Relaxed surfaces of Pd5Ca6 (I4/mmm)

Miller indices refer to the conventional cell with roughly a = 3.5 Å, c = 40.1 Å. A slab's termination, or an adsorbate's site, needn't be the most stable one. Unless it was free, the lattice is the bulk crystal's, which may come from another functional.

A (001) slab (6 Ca and 5 Pd atoms), relaxed in r2SCAN:
11
Lattice="3.5296 0 0 0 3.5296 0 0 0 32.2992" pbc="T T F"
Ca 0 0 7.575
Pd 1.765 1.765 9.149
Ca 0 0 10.979
Pd 1.765 1.765 12.679
Ca 0 0 14.421
Pd 1.765 1.765 16.15
Ca 0 0 17.878
Pd 1.765 1.765 19.621
Ca 0 0 21.32
Pd 1.765 1.765 23.15
Ca 0 0 24.724
